Relaxed surfaces of AcBiTe (I4/mmm)

Miller indices refer to the conventional cell with roughly a = 4.6 Å, c = 20.3 Å. A slab's termination, or an adsorbate's site, needn't be the most stable one. Unless it was free, the lattice is the bulk crystal's, which may come from another functional.

A (001) slab (4 Ac, 4 Bi and 4 Te atoms), relaxed in r2SCAN:
12
Lattice="4.6033 0 0 0 4.6033 0 0 0 33.483" pbc="T T F"
Te 0 0 7.815
Ac 2.302 2.302 8.815
Bi 2.302 0 11.687
Bi 0 2.302 11.687
Ac 2.302 2.302 14.579
Te 0 0 15.464
Te 2.302 2.302 18.019
Ac 0 0 18.904
Bi 2.302 0 21.796
Bi 0 2.302 21.796
Ac 0 0 24.668
Te 2.302 2.302 25.669

A (001) slab with Bi2 beyond the crystal's formula (2 Ac, 4 Bi and 2 Te atoms), relaxed in r2SCAN:
8
Lattice="4.6033 0 0 0 4.6033 0 0 0 25.918" pbc="T T F"
Bi 2.302 0 7.782
Bi 0 2.302 7.782
Ac 0 0 10.787
Te 2.302 2.302 11.679
Te 0 0 14.239
Ac 2.302 2.302 15.131
Bi 2.302 0 18.136
Bi 0 2.302 18.136
